Relaxed crystal structures

CsFeI3 (P63/mmc), relaxed in r2SCAN+rVV10:
{"group": "P6_3/mmc", "cell": {"a": 8.071, "c": 6.724}, "sites": [["Cs", "2c", "1/3", "2/3", 0.25], ["Fe", "2a", 0, 0, 0], ["I", "6h", 0.8369, 0.6738, 0.25]]}

CsMnSb (P63/mmc), relaxed in r2SCAN+rVV10:
{"group": "P6_3/mmc", "cell": {"a": 4.704, "c": 11.904}, "sites": [["Cs", "2a", 0, 0, 0], ["Mn", "2c", "1/3", "2/3", 0.25], ["Sb", "2d", "1/3", "2/3", 0.75]]}

CsMn4As3 (P63/mmc), relaxed in r2SCAN+rVV10:
{"group": "P6_3/mmc", "cell": {"a": 4.216, "c": 24.281}, "sites": [["Cs", "2d", "1/3", "2/3", 0.75], ["Mn", "4f", "1/3", "2/3", 0.0389], ["Mn", "4e", 0, 0, 0.1099], ["As", "2a", 0, 0, 0], ["As", "4f", "1/3", "2/3", 0.1391]]}

CsMn2Cd2As3 (P63/mmc), relaxed in r2SCAN+rVV10:
{"group": "P6_3/mmc", "cell": {"a": 4.396, "c": 24.534}, "sites": [["Cs", "2d", "1/3", "2/3", 0.75], ["Mn", "4f", "1/3", "2/3", 0.0402], ["Cd", "4e", 0, 0, 0.1182], ["As", "2a", 0, 0, 0], ["As", "4f", "1/3", "2/3", 0.1431]]}

CsMn2Zn2Sb3 (P63/mmc), relaxed in r2SCAN+rVV10:
{"group": "P6_3/mmc", "cell": {"a": 4.454, "c": 25.971}, "sites": [["Cs", "2d", "1/3", "2/3", 0.75], ["Mn", "4f", "1/3", "2/3", 0.0402], ["Zn", "4e", 0, 0, 0.1158], ["Sb", "2a", 0, 0, 0], ["Sb", "4f", "1/3", "2/3", 0.1425]]}
